Relaxed structures: Ru on InAlAs2(110)

The contact is strained to fit the semiconductor's face, in one or more orientations, and the learned potential PET-MAD chose the terminations. DFT then relaxed each cell, with the semiconductor's middle held.

A periodic cell with two interfaces (Al28As55In24Ru105), relaxed in r2SCAN:
212
Lattice="-8.3112 0 0 -4.1556 -11.8026 0 -2.8896 1.3252 41.9181" pbc="T T T"
As -10.389 -10.455 1.039
As -6.233 -10.455 1.039
Al -8.311 -5.901 1.039
Al -4.156 -5.901 1.039
As -6.233 -4.554 1.039
As -2.078 -4.554 1.039
Al -8.311 0 1.039
Al -4.156 0 1.039
In -10.389 -8.852 3.117
In -6.233 -8.852 3.117
As -8.311 -7.249 3.117
As -4.156 -7.249 3.117
In -6.233 -2.951 3.117
In -2.078 -2.951 3.117
As -8.311 -1.348 3.117
As -4.156 -1.348 3.117
As -10.389 -10.455 5.194
As -6.233 -10.455 5.194
Al -8.311 -5.901 5.194
Al -4.156 -5.901 5.194
As -6.233 -4.554 5.194
As -2.078 -4.554 5.194
Al -8.311 0 5.194
Al -4.156 0 5.194
In -6.234 -2.9 7.241
In -10.39 -8.861 7.274
In -6.234 -8.828 7.269
As -8.326 -7.245 7.268
As -4.141 -7.245 7.269
As -8.343 -1.361 7.256
As -4.125 -1.361 7.256
In -2.078 -3.042 7.384
Al -8.441 -5.739 9.249
Al -4.029 -5.739 9.249
As -6.235 -4.594 9.236
As -6.234 -10.555 9.286
As -10.39 -10.483 9.374
Al -8.302 -0.063 9.366
Al -4.167 -0.063 9.367
As -10.39 -4.323 9.644
In -6.232 -8.873 11.219
In -6.236 -2.971 11.239
In -10.39 -8.67 11.257
As -8.236 -7.172 11.258
As -4.232 -7.169 11.26
As -8.369 -1.427 11.438
As -4.103 -1.426 11.44
In -2.082 -2.064 13.274
Al -7.929 -6.586 13.609
Al -4.548 -6.584 13.61
Al -7.665 -0.666 13.642
Al -4.811 -0.671 13.645
As -7.575 -9.792 13.694
As -4.912 -9.79 13.691
As -10.397 -5.108 13.7
As -6.229 -4.158 13.674
As -10.391 -9.642 13.755
Ru -11.796 -10.629 15.512
Ru -8.991 -10.63 15.525
Ru -6.239 -5.877 15.505
Ru -6.239 -10.646 15.585
Ru -7.633 -8.21 15.568
Ru -4.84 -8.213 15.568
Ru -10.393 -3.527 15.621
Ru -7.596 -3.519 15.619
Ru -4.881 -3.52 15.622
Ru -9.044 -1.207 15.64
Ru -6.24 -1.195 15.612
Ru -3.434 -1.208 15.643
Ru -10.397 -8.198 15.65
Ru -9.051 -5.879 15.66
Ru -3.423 -5.884 15.666
Ru -6.233 -7.467 17.647
Ru -13.16 -9.815 17.676
Ru -10.392 -9.805 17.678
Ru -7.626 -9.816 17.677
Ru -11.789 -7.475 17.71
Ru -8.996 -7.47 17.703
Ru -10.393 -5.08 17.739
Ru -7.612 -5.098 17.672
Ru -4.868 -5.101 17.673
Ru -6.236 -2.756 17.683
Ru -9.008 -2.747 17.707
Ru -3.462 -2.75 17.713
Ru -7.635 -0.384 17.674
Ru -4.846 -0.384 17.674
Ru -2.081 -0.388 17.718
Ru -11.773 -10.616 19.766
Ru -9.007 -10.613 19.77
Ru -6.235 -10.61 19.772
Ru -10.389 -8.257 19.808
Ru -7.614 -8.255 19.797
Ru -4.86 -8.258 19.801
Ru -11.792 -5.894 19.784
Ru -8.995 -5.894 19.779
Ru -6.237 -5.903 19.778
Ru -10.388 -3.528 19.796
Ru -7.615 -3.534 19.785
Ru -4.856 -3.539 19.79
Ru -8.997 -1.179 19.789
Ru -6.236 -1.173 19.779
Ru -3.479 -1.175 19.787
Ru -13.164 -9.825 21.912
Ru -10.389 -9.821 21.916
Ru -7.624 -9.823 21.922
Ru -11.775 -7.466 21.912
Ru -9.003 -7.462 21.91
Ru -6.237 -7.466 21.9
Ru -10.393 -5.1 21.92
Ru -7.618 -5.1 21.926
Ru -4.854 -5.1 21.911
Ru -9.003 -2.741 21.91
Ru -6.237 -2.741 21.919
Ru -3.47 -2.742 21.918
Ru -7.624 -0.38 21.912
Ru -4.853 -0.38 21.902
Ru -2.081 -0.383 21.904
Ru -11.77 -10.619 24.035
Ru -6.252 -10.622 24.021
Ru -10.386 -8.255 24.046
Ru -7.622 -8.262 24.046
Ru -4.858 -8.255 24.023
Ru -11.769 -5.893 24.025
Ru -8.998 -5.899 24.039
Ru -6.251 -5.899 24.046
Ru -10.389 -3.544 24.034
Ru -7.625 -3.546 24.043
Ru -4.854 -3.536 24.048
Ru -9.013 -1.179 24.029
Ru -6.232 -1.165 24.044
Ru -3.473 -1.168 24.045
Ru -8.997 -10.619 24.052
Ru -13.176 -9.813 26.086
Ru -10.374 -9.823 26.138
Ru -11.791 -7.459 26.106
Ru -9 -7.466 26.14
Ru -6.235 -7.473 26.13
Ru -10.402 -5.101 26.147
Ru -4.858 -5.122 26.113
Ru -9.015 -2.737 26.129
Ru -6.254 -2.748 26.124
Ru -3.454 -2.748 26.132
Ru -10.389 -0.389 26.126
Ru -7.635 -0.401 26.115
Ru -7.633 -9.816 26.188
Ru -7.614 -5.116 26.169
Ru -4.854 -0.369 26.159
Ru -11.794 -10.629 28.127
Ru -6.193 -10.63 28.188
Ru -13.079 -8.3 28.219
Ru -10.402 -8.235 28.172
Ru -11.775 -5.907 28.193
Ru -9.038 -5.896 28.231
Ru -10.38 -3.511 28.213
Ru -7.649 -3.496 28.212
Ru -4.853 -3.466 28.184
Ru -9.012 -1.197 28.219
Ru -6.232 -1.175 28.21
Ru -3.482 -1.168 28.219
Ru -7.699 -8.275 28.322
Ru -6.244 -5.883 28.338
Ru -9.027 -10.59 28.363
As -13.059 -10.002 30.112
As -6.135 -7.627 30.052
As -4.775 -4.965 30.078
As -4.863 -1.956 30.078
As -9.216 -8.868 30.179
Al -10.441 -5.297 30.229
As -9.055 -2.784 30.176
Al -6.543 0.39 30.201
Al -3.185 0.436 30.204
Al -7.687 -5.084 30.257
In -9.083 -1.566 32.533
In -9.063 -7.674 32.638
In -13.384 -7.286 32.563
As -11.076 -6.008 32.57
As -7.231 -5.787 32.645
As -6.954 -0.038 32.609
As -2.883 -0.009 32.611
In -4.91 -1.651 32.759
Al -11.218 -10.459 34.645
As -13.273 -9.06 34.55
Al -11.149 -4.635 34.628
As -9.168 -3.163 34.62
Al -6.992 -10.463 34.668
As -9.1 -9.209 34.703
Al -7.139 -4.527 34.706
As -4.958 -3.346 34.685
In -13.279 -7.527 36.724
In -9.123 -7.527 36.724
As -11.201 -5.924 36.724
As -7.045 -5.924 36.724
In -9.123 -1.625 36.724
In -4.967 -1.625 36.724
As -11.201 -0.023 36.724
As -7.045 -0.023 36.724
Al -11.201 -10.477 38.801
Al -7.045 -10.477 38.801
As -13.279 -9.13 38.801
As -9.123 -9.13 38.801
Al -11.201 -4.576 38.801
Al -7.045 -4.576 38.801
As -9.123 -3.228 38.801
As -4.967 -3.228 38.801
In -13.279 -7.527 40.879
In -9.123 -7.527 40.879
As -11.201 -5.924 40.879
As -7.045 -5.924 40.879
In -9.123 -1.625 40.879
In -4.967 -1.625 40.879
As -11.201 -0.023 40.879
As -7.045 -0.023 40.879

A periodic cell with two interfaces (Al18As38In15Ru88), relaxed in r2SCAN:
159
Lattice="4.1556 5.9013 0 -8.3112 5.9013 0 -5.9014 -0.2591 39.9692" pbc="T T T"
Al -8.311 5.901 1.039
Al -4.156 5.901 1.039
Al 0 5.901 1.039
As -6.233 7.249 1.039
As -2.078 7.249 1.039
As 2.078 7.249 1.039
In -2.078 2.951 3.117
As -4.156 4.554 3.117
As 0 4.554 3.117
In -6.233 8.852 3.117
In -2.078 8.852 3.117
As -4.156 10.455 3.117
As -2.078 1.348 5.194
Al -8.311 5.901 5.194
Al -4.156 5.901 5.194
Al 0 5.901 5.194
As -6.233 7.249 5.194
As -2.078 7.249 5.194
In -6.334 8.932 7.102
As -4.152 4.55 7.245
As -4.166 10.347 7.224
As 0.041 4.725 7.264
In -2.059 8.788 7.311
In -2.014 2.939 7.355
As -1.234 1.111 9.635
Al 0.641 5.497 9.637
Al -4.148 5.189 9.663
Al -4.644 10.314 9.667
As -4.051 2.203 9.81
As -6.578 5.926 9.791
As -2.975 7.841 9.784
As -6.864 8.664 9.776
As -1.642 4.178 9.875
Ru -0.447 2.676 11.384
Ru -2.727 1.038 11.605
Ru -3.242 3.751 11.598
Ru -8.381 5.888 11.618
Ru -6.446 10.208 11.614
Ru -6.055 7.466 11.705
Ru -1.397 8.024 11.681
Ru -3.84 9.07 11.739
Ru -5.737 4.787 11.766
Ru -0.84 5.426 11.756
Ru -3.498 6.447 11.775
Ru -1.095 1.261 13.699
Ru -1.481 3.882 13.723
Ru 0.819 5.505 13.733
Ru -7.155 8.736 13.727
Ru -4.888 10.367 13.749
Ru -3.755 2.291 13.768
Ru -6.403 3.374 13.811
Ru -4.125 4.954 13.785
Ru -6.785 6.061 13.777
Ru -1.866 6.594 13.8
Ru -4.523 7.66 13.807
Ru -2.712 1.05 15.822
Ru -5.349 2.133 15.842
Ru -0.464 2.672 15.841
Ru -3.094 3.73 15.846
Ru -8.419 5.891 15.84
Ru -6.505 10.181 15.843
Ru -5.752 4.825 15.867
Ru -0.823 5.339 15.856
Ru -3.493 6.418 15.871
Ru -6.149 7.503 15.859
Ru -3.881 9.112 15.863
Ru -6.403 3.36 17.947
Ru -1.488 3.897 17.936
Ru -9.052 4.442 17.94
Ru -4.128 4.968 17.944
Ru 0.791 5.511 17.938
Ru -6.792 6.046 17.947
Ru -1.86 6.582 17.942
Ru -9.423 7.124 17.945
Ru -7.163 8.731 17.943
Ru -3.751 2.284 17.953
Ru -4.517 7.653 17.951
Ru -2.747 1.054 20.044
Ru -5.387 2.12 20.043
Ru -3.495 6.413 20.049
Ru -8.788 8.56 20.044
Ru -3.881 9.104 20.047
Ru -3.125 3.726 20.062
Ru -5.769 4.81 20.052
Ru -0.85 5.343 20.051
Ru -8.424 5.881 20.06
Ru -6.159 7.497 20.05
Ru -6.531 10.176 20.051
Ru -6.417 3.359 22.145
Ru -1.489 3.895 22.132
Ru -9.066 4.417 22.142
Ru -4.161 4.973 22.137
Ru -6.793 6.043 22.145
Ru -1.875 6.562 22.14
Ru -4.525 7.645 22.126
Ru -7.173 8.737 22.149
Ru -3.784 2.275 22.167
Ru -9.46 7.115 22.158
Ru -7.573 11.401 22.154
Ru -2.75 1.02 24.228
Ru -5.442 2.104 24.239
Ru -8.012 3.159 24.23
Ru -3.126 3.733 24.195
Ru -5.78 4.779 24.235
Ru -8.428 5.866 24.201
Ru -3.502 6.417 24.244
Ru -6.141 7.509 24.224
Ru -8.79 8.55 24.227
Ru -6.557 10.201 24.246
Ru -0.868 5.329 24.279
Ru -1.557 3.82 26.242
Ru -9.089 4.45 26.241
Ru -6.83 6.089 26.245
Ru -3.754 2.316 26.257
Ru -4.127 4.918 26.255
Ru -4.569 7.592 26.337
Ru -7.169 8.711 26.282
Ru -6.375 3.401 26.442
Ru -9.278 7.113 26.371
Ru -11.732 5.504 26.465
Ru -1.917 6.503 26.462
As -8.155 3.242 28.079
As -5.218 2.132 28.16
As -10.858 7.238 28.161
As -7.658 7.321 28.223
Al -10.566 4.403 28.288
Al -5.852 5.047 28.298
Al -1.019 5.034 28.289
As -3.63 6.262 28.272
In -3.793 2.723 30.517
As -1.641 4.281 30.576
In -7.916 2.808 30.726
As -10.164 4.183 30.736
As -5.845 4.422 30.707
In -8.021 8.4 30.714
As -12.15 7.043 32.64
Al -10.151 5.622 32.707
Al -1.703 5.625 32.674
As -3.776 6.984 32.69
Al -5.872 5.693 32.751
As -8.03 6.878 32.783
In -7.979 2.692 34.775
In -3.824 2.692 34.775
As -10.057 4.295 34.775
As -5.901 4.295 34.775
In -7.979 8.593 34.775
As -10.057 10.196 34.775
Al -10.057 5.642 36.852
Al -5.901 5.642 36.852
Al -1.746 5.642 36.852
As -12.135 6.99 36.852
As -7.979 6.99 36.852
As -3.824 6.99 36.852
In -7.979 2.692 38.93
In -3.824 2.692 38.93
As -10.057 4.295 38.93
As -5.901 4.295 38.93
In -7.979 8.593 38.93
As -10.057 10.196 38.93
